Relaxed structures from a DFT study of the reaction SiH2* → SiH* + H* (decomposition of an adsorbed fragment; the group's H moves to a surface Si atom that is two bonds from its site) bridging the two atoms of one dimer (Si and Si) on otherwise clean Si(001)-2×1, strained by −3.0% in its plane

They can include metastable forms and reference structures, such as a clean host or a free molecule. Learned potentials proposed many of the starting structures, and made any amorphous part.

A slab (H34Si113), relaxed in r2SCAN+rVV10 with the first 64 atoms held:
147
Lattice="14.9135 0 0 0 14.9135 0 0 0 25" pbc="T T F"
H 1.864 0.753 6
H 5.593 0.753 6
H 9.321 0.753 6
H 13.049 0.753 6
H 1.864 2.975 6
H 5.593 2.975 6
H 9.321 2.975 6
H 13.049 2.975 6
H 1.864 4.482 6
H 5.593 4.482 6
H 9.321 4.482 6
H 13.049 4.482 6
H 1.864 6.704 6
H 5.593 6.704 6
H 9.321 6.704 6
H 13.049 6.704 6
H 1.864 8.21 6
H 5.593 8.21 6
H 9.321 8.21 6
H 13.049 8.21 6
H 1.864 10.432 6
H 5.593 10.432 6
H 9.321 10.432 6
H 13.049 10.432 6
H 1.864 11.938 6
H 5.593 11.938 6
H 9.321 11.938 6
H 13.049 11.938 6
H 1.864 14.16 6
H 5.593 14.16 6
H 9.321 14.16 6
H 13.049 14.16 6
Si 1.864 1.864 6.993
Si 5.593 1.864 6.993
Si 9.321 1.864 6.993
Si 13.049 1.864 6.993
Si 1.864 5.593 6.993
Si 5.593 5.593 6.993
Si 9.321 5.593 6.993
Si 13.049 5.593 6.993
Si 1.864 9.321 6.993
Si 5.593 9.321 6.993
Si 9.321 9.321 6.993
Si 13.049 9.321 6.993
Si 1.864 13.049 6.993
Si 5.593 13.049 6.993
Si 9.321 13.049 6.993
Si 13.049 13.049 6.993
Si 0 1.864 8.38
Si 3.728 1.864 8.38
Si 7.457 1.864 8.38
Si 11.185 1.864 8.38
Si 0 5.593 8.38
Si 3.728 5.593 8.38
Si 7.457 5.593 8.38
Si 11.185 5.593 8.38
Si 0 9.321 8.38
Si 3.728 9.321 8.38
Si 7.457 9.321 8.38
Si 11.185 9.321 8.38
Si 0 13.049 8.38
Si 3.728 13.049 8.38
Si 7.457 13.049 8.38
Si 11.185 13.049 8.38
Si 3.752 0 9.769
Si 7.398 0 9.772
Si 11.204 0 9.767
Si 14.855 0 9.768
Si 3.784 3.726 9.766
Si 7.434 3.726 9.759
Si 11.245 3.727 9.769
Si 14.892 3.728 9.764
Si 3.75 7.457 9.769
Si 7.407 7.457 9.774
Si 11.208 7.457 9.769
Si 14.848 7.457 9.774
Si 3.785 11.187 9.766
Si 7.435 11.188 9.76
Si 11.245 11.186 9.769
Si 14.892 11.186 9.765
Si 1.845 0.001 11.064
Si 1.884 3.73 11.063
Si 9.336 3.73 11.056
Si 1.841 7.457 11.065
Si 9.307 7.456 11.077
Si 1.884 11.187 11.063
Si 9.337 11.185 11.057
Si 9.3 14.912 11.069
Si 13.023 -0.001 11.243
Si 5.617 3.719 11.235
Si 13.078 3.73 11.245
Si 5.573 7.456 11.247
Si 5.618 11.194 11.235
Si 13.078 11.183 11.245
Si 5.569 0 11.253
Si 13.019 7.456 11.26
Si 1.867 1.866 12.425
Si 9.328 1.869 12.424
Si 1.861 5.593 12.43
Si 9.355 5.582 12.423
Si 1.862 9.324 12.427
Si 9.355 9.33 12.421
Si 9.328 13.044 12.429
Si 1.868 13.051 12.427
Si 5.599 1.867 12.683
Si 13.055 1.863 12.671
Si 5.576 5.579 12.662
Si 13.041 5.582 12.687
Si 5.576 9.334 12.662
Si 13.041 9.33 12.688
Si 5.6 13.046 12.683
Si 13.055 13.049 12.672
Si 7.545 5.596 13.934
Si 7.547 9.322 13.931
Si 0.091 1.746 13.977
Si 7.557 1.743 13.983
Si 3.642 1.983 13.977
Si 11.106 1.978 13.974
Si 3.637 5.467 13.981
Si 11.08 5.476 13.981
Si 0.084 5.708 13.98
Si 0.085 9.203 13.979
Si 3.637 9.444 13.978
Si 11.079 9.435 13.98
Si 3.645 12.928 13.981
Si 11.108 12.933 13.979
Si 0.091 13.165 13.977
Si 7.555 13.174 13.989
Si 2.739 -0.001 14.719
Si 10.198 -0.001 14.717
Si 0.989 3.728 14.726
Si 8.526 3.681 14.75
Si 2.742 7.455 14.718
Si 0.992 11.182 14.723
Si 8.524 11.236 14.754
Si 10.608 7.456 15.099
Si 8.143 7.459 15.157
Si 0.538 -0.001 15.513
Si 7.998 0.003 15.519
Si 3.193 3.724 15.52
Si 10.724 3.719 15.53
Si 0.54 7.456 15.512
Si 3.195 11.186 15.52
Si 10.723 11.19 15.531
Si 9.425 7.453 17.087
H 9.38 6.211 17.896
H 9.383 8.685 17.91

A slab (H36Si113), relaxed in r2SCAN+rVV10 with the first 64 atoms held:
149
Lattice="14.9135 0 0 0 14.9135 0 0 0 25" pbc="T T F"
H 1.864 0.753 6
H 5.593 0.753 6
H 9.321 0.753 6
H 13.049 0.753 6
H 1.864 2.975 6
H 5.593 2.975 6
H 9.321 2.975 6
H 13.049 2.975 6
H 1.864 4.482 6
H 5.593 4.482 6
H 9.321 4.482 6
H 13.049 4.482 6
H 1.864 6.704 6
H 5.593 6.704 6
H 9.321 6.704 6
H 13.049 6.704 6
H 1.864 8.21 6
H 5.593 8.21 6
H 9.321 8.21 6
H 13.049 8.21 6
H 1.864 10.432 6
H 5.593 10.432 6
H 9.321 10.432 6
H 13.049 10.432 6
H 1.864 11.938 6
H 5.593 11.938 6
H 9.321 11.938 6
H 13.049 11.938 6
H 1.864 14.16 6
H 5.593 14.16 6
H 9.321 14.16 6
H 13.049 14.16 6
Si 1.864 1.864 6.993
Si 5.593 1.864 6.993
Si 9.321 1.864 6.993
Si 13.049 1.864 6.993
Si 1.864 5.593 6.993
Si 5.593 5.593 6.993
Si 9.321 5.593 6.993
Si 13.049 5.593 6.993
Si 1.864 9.321 6.993
Si 5.593 9.321 6.993
Si 9.321 9.321 6.993
Si 13.049 9.321 6.993
Si 1.864 13.049 6.993
Si 5.593 13.049 6.993
Si 9.321 13.049 6.993
Si 13.049 13.049 6.993
Si 0 1.864 8.38
Si 3.728 1.864 8.38
Si 7.457 1.864 8.38
Si 11.185 1.864 8.38
Si 0 5.593 8.38
Si 3.728 5.593 8.38
Si 7.457 5.593 8.38
Si 11.185 5.593 8.38
Si 0 9.321 8.38
Si 3.728 9.321 8.38
Si 7.457 9.321 8.38
Si 11.185 9.321 8.38
Si 0 13.049 8.38
Si 3.728 13.049 8.38
Si 7.457 13.049 8.38
Si 11.185 13.049 8.38
Si 3.755 -0.001 9.768
Si 7.404 0 9.775
Si 11.201 -0.001 9.767
Si 3.784 3.727 9.766
Si 7.425 3.728 9.758
Si 11.242 3.728 9.764
Si 14.893 3.728 9.765
Si 3.753 7.457 9.769
Si 7.413 7.456 9.778
Si 11.205 7.456 9.771
Si 14.853 7.458 9.771
Si 3.783 11.188 9.765
Si 7.436 11.189 9.761
Si 11.244 11.186 9.769
Si 14.89 11.186 9.767
Si 14.859 14.911 9.765
Si 9.332 3.736 11.042
Si 1.847 0 11.062
Si 9.304 0.006 11.082
Si 1.884 3.729 11.065
Si 9.311 7.447 11.09
Si 1.845 7.458 11.064
Si 1.883 11.185 11.064
Si 9.338 11.187 11.06
Si 5.611 3.721 11.241
Si 13.073 3.729 11.239
Si 5.576 7.456 11.247
Si 5.615 11.196 11.233
Si 13.074 11.181 11.249
Si 13.026 14.903 11.233
Si 5.571 0.002 11.252
Si 13.023 7.462 11.251
Si 1.865 1.863 12.427
Si 9.285 1.888 12.412
Si 1.866 5.594 12.428
Si 9.323 5.569 12.431
Si 1.862 9.322 12.429
Si 9.352 9.332 12.423
Si 9.327 13.045 12.441
Si 1.866 13.05 12.425
Si 5.599 1.863 12.685
Si 13.069 1.854 12.652
Si 5.584 5.585 12.669
Si 13.056 5.587 12.672
Si 5.574 9.337 12.658
Si 13.038 9.327 12.692
Si 5.597 13.047 12.681
Si 13.049 13.049 12.677
Si 11.096 1.883 13.908
Si 11.089 5.548 13.947
Si 7.553 5.555 13.939
Si 7.541 9.33 13.929
Si 0.089 1.737 13.978
Si 7.562 1.795 13.975
Si 3.642 1.984 13.976
Si 3.642 5.474 13.977
Si 0.089 5.71 13.976
Si 0.084 9.199 13.98
Si 3.638 9.446 13.98
Si 11.074 9.433 13.984
Si 3.641 12.933 13.978
Si 11.109 12.916 14.001
Si 0.09 13.163 13.975
Si 7.547 13.168 13.997
Si 2.737 0.003 14.72
Si 0.985 3.725 14.718
Si 2.744 7.458 14.721
Si 0.99 11.18 14.722
Si 10.139 14.866 14.724
Si 8.525 11.235 14.757
Si 8.102 7.453 15.142
Si 10.565 7.475 15.115
Si 8.095 3.691 15.218
Si 10.486 3.7 15.232
Si 7.946 0.024 15.5
Si 3.187 3.727 15.512
Si 0.539 7.454 15.515
Si 3.192 11.19 15.518
Si 10.723 11.175 15.544
Si 0.534 14.906 15.516
H 7.529 3.709 16.598
H 11.092 3.673 16.594
Si 9.359 7.461 17.089
H 9.337 6.217 17.897
H 9.333 8.694 17.913

A slab (H34Si113), relaxed in r2SCAN+rVV10 with the first 64 atoms held:
147
Lattice="14.9135 0 0 0 14.9135 0 0 0 25" pbc="T T F"
H 1.864 0.753 6
H 5.593 0.753 6
H 9.321 0.753 6
H 13.049 0.753 6
H 1.864 2.975 6
H 5.593 2.975 6
H 9.321 2.975 6
H 13.049 2.975 6
H 1.864 4.482 6
H 5.593 4.482 6
H 9.321 4.482 6
H 13.049 4.482 6
H 1.864 6.704 6
H 5.593 6.704 6
H 9.321 6.704 6
H 13.049 6.704 6
H 1.864 8.21 6
H 5.593 8.21 6
H 9.321 8.21 6
H 13.049 8.21 6
H 1.864 10.432 6
H 5.593 10.432 6
H 9.321 10.432 6
H 13.049 10.432 6
H 1.864 11.938 6
H 5.593 11.938 6
H 9.321 11.938 6
H 13.049 11.938 6
H 1.864 14.16 6
H 5.593 14.16 6
H 9.321 14.16 6
H 13.049 14.16 6
Si 1.864 1.864 6.993
Si 5.593 1.864 6.993
Si 9.321 1.864 6.993
Si 13.049 1.864 6.993
Si 1.864 5.593 6.993
Si 5.593 5.593 6.993
Si 9.321 5.593 6.993
Si 13.049 5.593 6.993
Si 1.864 9.321 6.993
Si 5.593 9.321 6.993
Si 9.321 9.321 6.993
Si 13.049 9.321 6.993
Si 1.864 13.049 6.993
Si 5.593 13.049 6.993
Si 9.321 13.049 6.993
Si 13.049 13.049 6.993
Si 0 1.864 8.38
Si 3.728 1.864 8.38
Si 7.457 1.864 8.38
Si 11.185 1.864 8.38
Si 0 5.593 8.38
Si 3.728 5.593 8.38
Si 7.457 5.593 8.38
Si 11.185 5.593 8.38
Si 0 9.321 8.38
Si 3.728 9.321 8.38
Si 7.457 9.321 8.38
Si 11.185 9.321 8.38
Si 0 13.049 8.38
Si 3.728 13.049 8.38
Si 7.457 13.049 8.38
Si 11.185 13.049 8.38
Si 3.755 0 9.768
Si 7.404 0 9.774
Si 11.204 -0.001 9.765
Si 3.782 3.726 9.765
Si 7.426 3.728 9.76
Si 11.232 3.729 9.771
Si 14.89 3.728 9.763
Si 3.75 7.457 9.764
Si 7.413 7.456 9.776
Si 11.206 7.457 9.769
Si 14.854 7.459 9.767
Si 3.783 11.189 9.762
Si 7.446 11.184 9.77
Si 11.239 11.183 9.776
Si 14.892 11.187 9.765
Si 14.86 14.911 9.764
Si 1.847 0 11.062
Si 9.305 0.002 11.078
Si 1.881 3.727 11.062
Si 9.323 3.734 11.062
Si 9.312 7.449 11.089
Si 1.844 7.458 11.062
Si 1.884 11.186 11.062
Si 9.343 11.17 11.091
Si 5.609 3.72 11.238
Si 13.071 3.727 11.237
Si 5.571 7.459 11.238
Si 13.026 7.466 11.243
Si 5.615 11.203 11.228
Si 13.077 11.187 11.245
Si 13.029 14.903 11.231
Si 5.57 0.005 11.252
Si 1.865 1.864 12.427
Si 9.285 1.879 12.423
Si 1.861 5.593 12.423
Si 9.319 5.581 12.442
Si 1.862 9.323 12.425
Si 1.867 13.05 12.425
Si 9.325 13.048 12.444
Si 9.353 9.298 12.468
Si 13.07 1.852 12.65
Si 5.564 9.341 12.643
Si 5.598 1.865 12.686
Si 5.572 5.59 12.654
Si 13.06 5.592 12.659
Si 13.048 9.331 12.679
Si 5.598 13.051 12.68
Si 13.049 13.052 12.677
Si 11.103 1.885 13.912
Si 7.525 5.587 13.938
Si 11.103 5.566 13.941
Si 7.507 9.323 13.939
Si 0.089 1.738 13.977
Si 7.553 1.788 13.985
Si 3.641 1.988 13.976
Si 3.635 5.475 13.971
Si 0.087 5.711 13.971
Si 0.087 9.202 13.974
Si 3.636 9.45 13.977
Si 11.111 9.415 14.003
Si 3.643 12.937 13.976
Si 11.108 12.92 13.998
Si 0.09 13.165 13.975
Si 7.545 13.174 13.997
Si 2.738 0.006 14.72
Si 0.985 3.726 14.715
Si 2.742 7.462 14.715
Si 0.995 11.182 14.719
Si 10.142 14.87 14.729
Si 8.501 11.23 14.755
Si 8.121 3.71 15.153
Si 10.499 3.715 15.22
Si 8.063 7.455 15.184
Si 10.605 7.466 15.157
Si 7.948 0.02 15.511
Si 3.187 3.732 15.511
Si 0.538 7.456 15.509
Si 3.197 11.193 15.516
Si 10.7 11.175 15.529
Si 0.535 14.908 15.515
H 11.09 3.688 16.586
Si 9.348 7.426 17.114
H 9.346 8.932 17.297

A slab (H34Si113), relaxed in r2SCAN+rVV10 with the first 64 atoms held:
147
Lattice="14.9135 0 0 0 14.9135 0 0 0 25" pbc="T T F"
H 1.864 0.753 6
H 5.593 0.753 6
H 9.321 0.753 6
H 13.049 0.753 6
H 1.864 2.975 6
H 5.593 2.975 6
H 9.321 2.975 6
H 13.049 2.975 6
H 1.864 4.482 6
H 5.593 4.482 6
H 9.321 4.482 6
H 13.049 4.482 6
H 1.864 6.704 6
H 5.593 6.704 6
H 9.321 6.704 6
H 13.049 6.704 6
H 1.864 8.21 6
H 5.593 8.21 6
H 9.321 8.21 6
H 13.049 8.21 6
H 1.864 10.432 6
H 5.593 10.432 6
H 9.321 10.432 6
H 13.049 10.432 6
H 1.864 11.938 6
H 5.593 11.938 6
H 9.321 11.938 6
H 13.049 11.938 6
H 1.864 14.16 6
H 5.593 14.16 6
H 9.321 14.16 6
H 13.049 14.16 6
Si 1.864 1.864 6.993
Si 5.593 1.864 6.993
Si 9.321 1.864 6.993
Si 13.049 1.864 6.993
Si 1.864 5.593 6.993
Si 5.593 5.593 6.993
Si 9.321 5.593 6.993
Si 13.049 5.593 6.993
Si 1.864 9.321 6.993
Si 5.593 9.321 6.993
Si 9.321 9.321 6.993
Si 13.049 9.321 6.993
Si 1.864 13.049 6.993
Si 5.593 13.049 6.993
Si 9.321 13.049 6.993
Si 13.049 13.049 6.993
Si 0 1.864 8.38
Si 3.728 1.864 8.38
Si 7.457 1.864 8.38
Si 11.185 1.864 8.38
Si 0 5.593 8.38
Si 3.728 5.593 8.38
Si 7.457 5.593 8.38
Si 11.185 5.593 8.38
Si 0 9.321 8.38
Si 3.728 9.321 8.38
Si 7.457 9.321 8.38
Si 11.185 9.321 8.38
Si 0 13.049 8.38
Si 3.728 13.049 8.38
Si 7.457 13.049 8.38
Si 11.185 13.049 8.38
Si 7.428 0.01 9.793
Si 11.209 0.006 9.776
Si 14.844 0.01 9.783
Si 3.784 3.723 9.762
Si 7.423 3.713 9.751
Si 11.258 3.72 9.751
Si 14.908 3.718 9.755
Si 3.736 7.465 9.762
Si 7.382 7.471 9.757
Si 11.196 7.467 9.766
Si 14.85 7.464 9.764
Si 3.805 11.176 9.782
Si 7.44 11.179 9.775
Si 11.23 11.179 9.784
Si 14.9 11.189 9.764
Si 3.751 14.909 9.762
Si 9.345 3.668 11.009
Si 9.277 7.513 11.048
Si 9.336 0.039 11.122
Si 1.887 3.729 11.066
Si 1.835 7.456 11.066
Si 1.893 11.188 11.064
Si 9.327 11.157 11.103
Si 1.845 14.909 11.062
Si 5.608 3.704 11.233
Si 13.092 3.703 11.216
Si 5.553 7.474 11.233
Si 13.022 7.482 11.236
Si 13.082 11.21 11.239
Si 5.569 14.888 11.237
Si 13.007 0.036 11.281
Si 5.642 11.149 11.279
Si 9.254 5.572 12.239
Si 1.861 1.86 12.422
Si 1.845 5.592 12.434
Si 1.879 9.322 12.425
Si 1.872 13.049 12.434
Si 9.334 13.049 12.419
Si 9.351 1.911 12.527
Si 9.328 9.308 12.532
Si 5.532 5.598 12.612
Si 13.088 5.572 12.592
Si 5.586 1.83 12.662
Si 13.015 1.911 12.745
Si 5.638 9.28 12.748
Si 13.064 9.357 12.674
Si 5.604 13.027 12.682
Si 13.054 13.071 12.682
Si 11.04 5.605 13.659
Si 7.529 5.541 13.77
Si 7.532 1.721 13.965
Si 0.093 1.752 13.978
Si 3.639 1.975 13.968
Si 3.628 5.474 13.975
Si 0.063 5.71 13.982
Si 0.099 9.214 13.971
Si 3.647 9.43 13.988
Si 11.133 9.524 14.006
Si 3.651 12.926 13.985
Si 11.093 13.006 13.97
Si 7.573 13.091 13.964
Si 0.093 13.174 13.985
Si 11.105 2.079 14.188
Si 7.574 9.149 14.164
Si 0.992 3.736 14.72
Si 2.725 7.452 14.727
Si 0.998 11.192 14.73
Si 2.743 14.909 14.726
Si 10.155 0.055 14.778
Si 8.519 11.147 14.797
Si 10.713 7.458 14.959
Si 7.929 3.694 15.084
Si 8.326 7.165 15.227
Si 10.257 4.099 15.267
Si 0.539 0.007 15.52
Si 3.197 3.724 15.508
Si 0.516 7.463 15.511
Si 3.202 11.181 15.52
Si 10.724 11.268 15.547
Si 7.949 14.866 15.486
H 7.328 3.841 16.444
Si 9.977 6.119 16.694
H 9.952 6.253 18.183

A slab (H34Si113), relaxed in r2SCAN+rVV10 with the first 64 atoms held:
147
Lattice="14.9135 0 0 0 14.9135 0 0 0 25" pbc="T T F"
H 1.864 0.753 6
H 5.593 0.753 6
H 9.321 0.753 6
H 13.049 0.753 6
H 1.864 2.975 6
H 5.593 2.975 6
H 9.321 2.975 6
H 13.049 2.975 6
H 1.864 4.482 6
H 5.593 4.482 6
H 9.321 4.482 6
H 13.049 4.482 6
H 1.864 6.704 6
H 5.593 6.704 6
H 9.321 6.704 6
H 13.049 6.704 6
H 1.864 8.21 6
H 5.593 8.21 6
H 9.321 8.21 6
H 13.049 8.21 6
H 1.864 10.432 6
H 5.593 10.432 6
H 9.321 10.432 6
H 13.049 10.432 6
H 1.864 11.938 6
H 5.593 11.938 6
H 9.321 11.938 6
H 13.049 11.938 6
H 1.864 14.16 6
H 5.593 14.16 6
H 9.321 14.16 6
H 13.049 14.16 6
Si 1.864 1.864 6.993
Si 5.593 1.864 6.993
Si 9.321 1.864 6.993
Si 13.049 1.864 6.993
Si 1.864 5.593 6.993
Si 5.593 5.593 6.993
Si 9.321 5.593 6.993
Si 13.049 5.593 6.993
Si 1.864 9.321 6.993
Si 5.593 9.321 6.993
Si 9.321 9.321 6.993
Si 13.049 9.321 6.993
Si 1.864 13.049 6.993
Si 5.593 13.049 6.993
Si 9.321 13.049 6.993
Si 13.049 13.049 6.993
Si 0 1.864 8.38
Si 3.728 1.864 8.38
Si 7.457 1.864 8.38
Si 11.185 1.864 8.38
Si 0 5.593 8.38
Si 3.728 5.593 8.38
Si 7.457 5.593 8.38
Si 11.185 5.593 8.38
Si 0 9.321 8.38
Si 3.728 9.321 8.38
Si 7.457 9.321 8.38
Si 11.185 9.321 8.38
Si 0 13.049 8.38
Si 3.728 13.049 8.38
Si 7.457 13.049 8.38
Si 11.185 13.049 8.38
Si 3.756 0.001 9.765
Si 7.406 0 9.774
Si 11.21 -0.001 9.763
Si 14.866 0.004 9.76
Si 3.786 3.726 9.766
Si 7.443 3.727 9.766
Si 11.246 3.729 9.771
Si 14.89 3.729 9.769
Si 3.744 7.454 9.764
Si 7.416 7.459 9.782
Si 11.194 7.46 9.779
Si 14.85 7.454 9.767
Si 3.78 11.187 9.763
Si 7.427 11.186 9.757
Si 11.233 11.183 9.771
Si 14.89 11.185 9.761
Si 1.851 0.002 11.061
Si 9.31 0.003 11.074
Si 1.885 3.73 11.063
Si 9.346 3.745 11.068
Si 1.839 7.453 11.062
Si 9.302 7.467 11.118
Si 1.88 11.185 11.06
Si 9.321 11.169 11.06
Si 5.571 0.003 11.247
Si 13.037 0.018 11.224
Si 5.619 3.716 11.234
Si 5.565 7.44 11.234
Si 13.023 7.443 11.245
Si 5.61 11.191 11.231
Si 13.073 11.181 11.235
Si 13.075 3.738 11.253
Si 1.872 1.864 12.425
Si 9.338 1.872 12.433
Si 1.858 5.591 12.431
Si 1.858 9.321 12.421
Si 1.873 13.05 12.422
Si 9.313 13.028 12.413
Si 9.351 5.593 12.464
Si 9.327 9.355 12.485
Si 5.555 9.315 12.637
Si 13.094 13.066 12.631
Si 5.603 1.865 12.684
Si 13.054 1.867 12.675
Si 5.579 5.573 12.662
Si 13.025 5.589 12.7
Si 13.064 9.317 12.66
Si 5.588 13.049 12.67
Si 11.139 13.037 13.897
Si 0.095 1.747 13.972
Si 7.562 1.747 13.983
Si 3.646 1.984 13.979
Si 11.118 2.017 13.999
Si 3.638 5.467 13.978
Si 11.078 5.525 14.025
Si 7.53 5.599 13.96
Si 0.078 5.711 13.978
Si 0.088 9.196 13.976
Si 7.475 9.217 13.957
Si 11.129 9.303 13.969
Si 3.63 9.438 13.968
Si 3.643 12.93 13.976
Si 0.101 13.173 13.973
Si 7.545 13.15 13.961
Si 2.74 0.001 14.719
Si 10.175 0.052 14.713
Si 0.989 3.732 14.72
Si 2.738 7.452 14.717
Si 0.991 11.181 14.711
Si 8.521 3.691 14.756
Si 8.249 11.159 14.863
Si 10.583 7.448 15.239
Si 10.584 11.193 15.199
Si 8.048 7.431 15.273
Si 0.537 0.004 15.514
Si 3.19 3.726 15.517
Si 0.536 7.454 15.515
Si 3.194 11.182 15.51
Si 7.979 14.898 15.501
Si 10.715 3.75 15.553
H 11.029 11.27 16.615
Si 9.344 7.754 17.2
H 9.357 6.271 17.536

A slab (H34Si113), relaxed in r2SCAN+rVV10 with the first 64 atoms held:
147
Lattice="14.9135 0 0 0 14.9135 0 0 0 25" pbc="T T F"
H 1.864 0.753 6
H 5.593 0.753 6
H 9.321 0.753 6
H 13.049 0.753 6
H 1.864 2.975 6
H 5.593 2.975 6
H 9.321 2.975 6
H 13.049 2.975 6
H 1.864 4.482 6
H 5.593 4.482 6
H 9.321 4.482 6
H 13.049 4.482 6
H 1.864 6.704 6
H 5.593 6.704 6
H 9.321 6.704 6
H 13.049 6.704 6
H 1.864 8.21 6
H 5.593 8.21 6
H 9.321 8.21 6
H 13.049 8.21 6
H 1.864 10.432 6
H 5.593 10.432 6
H 9.321 10.432 6
H 13.049 10.432 6
H 1.864 11.938 6
H 5.593 11.938 6
H 9.321 11.938 6
H 13.049 11.938 6
H 1.864 14.16 6
H 5.593 14.16 6
H 9.321 14.16 6
H 13.049 14.16 6
Si 1.864 1.864 6.993
Si 5.593 1.864 6.993
Si 9.321 1.864 6.993
Si 13.049 1.864 6.993
Si 1.864 5.593 6.993
Si 5.593 5.593 6.993
Si 9.321 5.593 6.993
Si 13.049 5.593 6.993
Si 1.864 9.321 6.993
Si 5.593 9.321 6.993
Si 9.321 9.321 6.993
Si 13.049 9.321 6.993
Si 1.864 13.049 6.993
Si 5.593 13.049 6.993
Si 9.321 13.049 6.993
Si 13.049 13.049 6.993
Si 0 1.864 8.38
Si 3.728 1.864 8.38
Si 7.457 1.864 8.38
Si 11.185 1.864 8.38
Si 0 5.593 8.38
Si 3.728 5.593 8.38
Si 7.457 5.593 8.38
Si 11.185 5.593 8.38
Si 0 9.321 8.38
Si 3.728 9.321 8.38
Si 7.457 9.321 8.38
Si 11.185 9.321 8.38
Si 0 13.049 8.38
Si 3.728 13.049 8.38
Si 7.457 13.049 8.38
Si 11.185 13.049 8.38
Si 3.755 0 9.768
Si 7.403 0 9.774
Si 11.204 0.001 9.765
Si 14.86 0.003 9.764
Si 3.783 3.725 9.763
Si 7.446 3.729 9.77
Si 11.239 3.73 9.776
Si 14.891 3.727 9.765
Si 3.75 7.456 9.765
Si 7.413 7.457 9.776
Si 11.205 7.456 9.769
Si 14.854 7.455 9.767
Si 3.782 11.187 9.765
Si 7.426 11.185 9.76
Si 11.232 11.184 9.771
Si 14.891 11.186 9.763
Si 1.847 0 11.062
Si 1.884 3.728 11.062
Si 9.343 3.744 11.09
Si 1.844 7.456 11.061
Si 9.311 7.464 11.089
Si 1.881 11.187 11.062
Si 9.324 11.18 11.063
Si 9.305 14.911 11.077
Si 13.029 0.01 11.231
Si 5.615 3.71 11.228
Si 13.077 3.726 11.245
Si 13.026 7.448 11.243
Si 5.571 7.454 11.238
Si 5.609 11.194 11.238
Si 13.071 11.186 11.236
Si 5.57 14.909 11.252
Si 1.867 1.864 12.424
Si 9.326 1.866 12.441
Si 1.861 5.592 12.425
Si 1.861 9.321 12.423
Si 9.32 9.333 12.442
Si 9.286 13.035 12.424
Si 1.865 13.051 12.427
Si 9.352 5.616 12.469
Si 5.564 5.572 12.643
Si 13.069 13.062 12.649
Si 5.598 1.863 12.681
Si 13.05 1.862 12.677
Si 13.046 5.582 12.679
Si 5.572 9.323 12.654
Si 13.061 9.322 12.659
Si 5.598 13.048 12.686
Si 7.507 5.59 13.941
Si 7.525 9.324 13.938
Si 11.104 9.347 13.94
Si 11.104 13.029 13.914
Si 0.091 1.746 13.975
Si 7.547 1.739 13.995
Si 3.641 1.979 13.976
Si 11.107 1.994 13.997
Si 3.636 5.465 13.976
Si 11.111 5.5 14.005
Si 0.086 5.708 13.974
Si 0.087 9.199 13.972
Si 3.635 9.44 13.971
Si 3.642 12.928 13.977
Si 7.553 13.124 13.986
Si 0.089 13.172 13.976
Si 10.142 0.044 14.73
Si 0.993 3.728 14.719
Si 2.74 7.454 14.714
Si 0.985 11.184 14.714
Si 2.738 14.909 14.72
Si 8.504 3.683 14.754
Si 10.606 7.449 15.16
Si 8.059 7.458 15.187
Si 8.123 11.201 15.151
Si 10.5 11.198 15.219
Si 0.535 0.002 15.515
Si 3.195 3.723 15.516
Si 10.701 3.738 15.529
Si 0.537 7.454 15.509
Si 3.187 11.183 15.512
Si 7.948 14.894 15.511
H 11.09 11.225 16.586
Si 9.348 7.496 17.114
H 9.349 5.991 17.301
